Relaxed crystal structures

LuYO2F2 (R3m), relaxed in r2SCAN:
{"group": "R3m", "cell": {"a": 3.76, "c": 18.729}, "sites": [["Y", "3a", 0, 0, 0.2415], ["Lu", "3a", 0, 0, 0.7588], ["O", "3a", 0, 0, 0.1196], ["O", "3a", 0, 0, 0.8772], ["F", "3a", 0, 0, 0.37], ["F", "3a", 0, 0, 0.6313]]}
